Relaxed structures: Fm-3m YSe(100) on P63/mmc Ru(0001)

6 cells of YSe(100) on 15 of Ru(0001), with [01-1] along [11-20]; the film is strained by −0.3% and −4.0% in the plane and +0.6% along its normal. The learned potential PET-MAD placed the film on the substrate, for up to three pairs of terminations. DFT then relaxed up to 6 Å on each side of the interface, with the rest of the substrate held and the rest of the film rigid, and the same atoms of each slab alone.

The interface (90 Ru, 30 Se and 30 Y atoms), relaxed in r2SCAN+rVV10:
150
Lattice="-8.0975 0 0 4.0488 -11.6877 0 0 0 40.32" pbc="T T F"
Ru -4.048 -10.131 7.364
Ru -1.349 -10.131 7.364
Ru 1.35 -10.131 7.364
Ru -2.698 -7.793 7.364
Ru 0.001 -7.793 7.364
Ru 2.7 -7.793 7.364
Ru -4.048 -5.455 7.364
Ru -1.349 -5.455 7.364
Ru 1.35 -5.455 7.364
Ru -5.397 -3.118 7.364
Ru -2.698 -3.118 7.364
Ru 0.001 -3.118 7.364
Ru -6.747 -0.78 7.364
Ru -4.048 -0.78 7.364
Ru -1.349 -0.78 7.364
Ru -2.699 -10.908 9.416
Ru 0 -10.908 9.416
Ru 2.699 -10.908 9.416
Ru -4.049 -8.571 9.416
Ru -1.349 -8.571 9.416
Ru 1.35 -8.571 9.416
Ru -5.398 -6.233 9.416
Ru -2.699 -6.233 9.416
Ru 0 -6.233 9.416
Ru -4.049 -3.896 9.416
Ru -1.349 -3.896 9.416
Ru 1.35 -3.896 9.416
Ru -5.398 -1.558 9.416
Ru -2.699 -1.558 9.416
Ru 0 -1.558 9.416
Ru -4.049 -10.13 11.567
Ru -1.35 -10.13 11.567
Ru 1.349 -10.13 11.567
Ru -2.7 -7.793 11.567
Ru -0.001 -7.793 11.567
Ru 2.699 -7.793 11.567
Ru -4.049 -5.455 11.567
Ru -1.35 -5.455 11.567
Ru 1.349 -5.455 11.567
Ru -5.399 -3.118 11.567
Ru -2.7 -3.118 11.567
Ru -0.001 -3.118 11.567
Ru -6.749 -0.78 11.567
Ru -4.049 -0.78 11.567
Ru -1.35 -0.78 11.567
Ru -2.697 -10.925 13.726
Ru 0.003 -10.924 13.72
Ru 2.703 -10.924 13.719
Ru -4.044 -8.581 13.715
Ru -1.349 -8.58 13.715
Ru 1.352 -8.582 13.721
Ru -5.395 -6.24 13.72
Ru -2.697 -6.245 13.725
Ru 0.002 -6.241 13.721
Ru -4.043 -3.911 13.715
Ru -1.348 -3.91 13.715
Ru 1.352 -3.912 13.723
Ru -5.395 -1.561 13.72
Ru -2.697 -1.564 13.722
Ru 0.002 -1.562 13.721
Ru -4.048 -10.142 15.81
Ru -1.344 -10.144 15.809
Ru 1.352 -10.145 15.828
Ru -5.391 -7.782 15.811
Ru -2.7 -7.804 15.839
Ru -0.007 -7.784 15.815
Ru -4.043 -5.46 15.839
Ru -1.353 -5.461 15.841
Ru -5.389 -3.118 15.796
Ru -2.697 -3.127 15.809
Ru -0.007 -3.117 15.8
Ru 1.352 -5.466 15.86
Ru -6.749 -0.792 15.876
Ru -4.049 -0.772 15.852
Ru -1.35 -0.772 15.85
Ru -2.698 -10.866 17.907
Ru -0.001 -10.908 17.938
Ru 2.701 -10.907 17.937
Ru -4.079 -8.582 17.884
Ru -1.321 -8.58 17.888
Ru 1.351 -8.589 17.855
Ru -5.397 -6.246 17.946
Ru -2.701 -6.242 17.929
Ru -0.004 -6.246 17.948
Ru -6.748 -3.874 17.859
Ru -4.064 -3.901 17.893
Ru -1.333 -3.899 17.896
Ru -5.383 -1.576 17.932
Ru -2.701 -1.613 17.912
Ru -0.016 -1.577 17.933
Y -2.725 -8.218 20.382
Y -2.73 -4.378 20.418
Y -6.776 -0.418 20.433
Y 1.314 -8.257 20.512
Y 1.319 -4.329 20.498
Y -2.732 -0.486 20.489
Se -0.701 -10.195 21.378
Se 3.337 -10.193 21.372
Se -4.774 -6.294 21.358
Se -0.688 -6.293 21.361
Se -4.76 -2.399 21.383
Se -0.701 -2.399 21.382
Se -2.733 -8.241 24.134
Se 1.315 -8.244 24.141
Se -2.734 -4.347 24.133
Se 1.316 -4.346 24.144
Se -2.733 -0.451 24.137
Se -6.782 -0.45 24.141
Y -0.709 -10.19 24.209
Y 3.339 -10.19 24.206
Y -4.76 -6.294 24.2
Y -0.706 -6.294 24.202
Y -4.758 -2.399 24.211
Y -0.708 -2.399 24.21
Se -0.708 -10.191 27.091
Se 3.34 -10.191 27.091
Y -2.733 -8.243 27.091
Y 1.316 -8.243 27.091
Se -4.757 -6.295 27.091
Se -0.708 -6.295 27.091
Y -2.733 -4.347 27.091
Y 1.316 -4.347 27.091
Se -4.757 -2.399 27.091
Se -0.708 -2.399 27.091
Y -6.782 -0.451 27.091
Y -2.733 -0.451 27.091
Se -2.735 -8.248 29.885
Se 1.314 -8.248 29.885
Se -2.735 -4.352 29.885
Se 1.314 -4.352 29.885
Se -6.783 -0.456 29.885
Se -2.735 -0.456 29.885
Y -0.709 -10.197 30.065
Y 3.34 -10.197 30.065
Y -4.758 -6.301 30.065
Y -0.709 -6.301 30.065
Y -4.758 -2.405 30.065
Y -0.709 -2.405 30.065
Y -2.734 -8.246 32.62
Y 1.315 -8.246 32.62
Y -2.734 -4.35 32.62
Y 1.315 -4.35 32.62
Y -6.783 -0.454 32.62
Y -2.734 -0.454 32.62
Se -0.71 -10.193 33.064
Se 3.339 -10.193 33.064
Se -4.758 -6.297 33.064
Se -0.71 -6.297 33.064
Se -4.758 -2.401 33.064
Se -0.71 -2.401 33.064

The strained slab of Fm-3m YSe(100) alone (30 Se and 30 Y atoms), relaxed in r2SCAN+rVV10:
60
Lattice="-8.0975 0 0 4.0488 -11.6877 0 0 0 25.6" pbc="T T F"
Se -0.708 -10.194 6.708
Se 3.341 -10.195 6.708
Se -4.757 -6.299 6.708
Se -0.708 -6.299 6.708
Se -4.757 -2.403 6.708
Se -0.708 -2.403 6.708
Y -2.733 -8.247 7.262
Y 1.316 -8.247 7.262
Y -2.733 -4.351 7.262
Y 1.316 -4.351 7.262
Y -6.781 -0.455 7.262
Y -2.733 -0.455 7.262
Y -0.708 -10.195 9.706
Y 3.341 -10.195 9.706
Y -4.756 -6.299 9.706
Y -0.708 -6.299 9.706
Y -4.756 -2.403 9.706
Y -0.708 -2.403 9.706
Se -2.732 -8.247 10.019
Se 1.317 -8.247 10.019
Se -2.732 -4.351 10.019
Se 1.317 -4.351 10.019
Se -6.781 -0.455 10.019
Se -2.732 -0.455 10.019
Se -0.707 -10.193 12.807
Se 3.342 -10.193 12.807
Y -2.731 -8.245 12.807
Y 1.318 -8.245 12.807
Se -4.756 -6.297 12.807
Se -0.707 -6.297 12.807
Y -2.731 -4.349 12.807
Y 1.318 -4.349 12.807
Se -4.756 -2.401 12.807
Se -0.707 -2.401 12.807
Y -6.78 -0.453 12.807
Y -2.731 -0.453 12.807
Se -2.733 -8.25 15.601
Se 1.316 -8.25 15.601
Se -2.733 -4.354 15.601
Se 1.316 -4.354 15.601
Se -6.782 -0.458 15.601
Se -2.733 -0.458 15.601
Y -0.707 -10.199 15.781
Y 3.341 -10.199 15.781
Y -4.756 -6.303 15.781
Y -0.708 -6.303 15.781
Y -4.756 -2.408 15.781
Y -0.707 -2.408 15.781
Y -2.732 -8.248 18.336
Y 1.316 -8.248 18.336
Y -2.732 -4.352 18.336
Y 1.316 -4.352 18.336
Y -6.781 -0.456 18.336
Y -2.732 -0.456 18.336
Se -0.708 -10.195 18.78
Se 3.341 -10.195 18.78
Se -4.757 -6.299 18.78
Se -0.708 -6.299 18.78
Se -4.757 -2.403 18.78
Se -0.708 -2.403 18.78
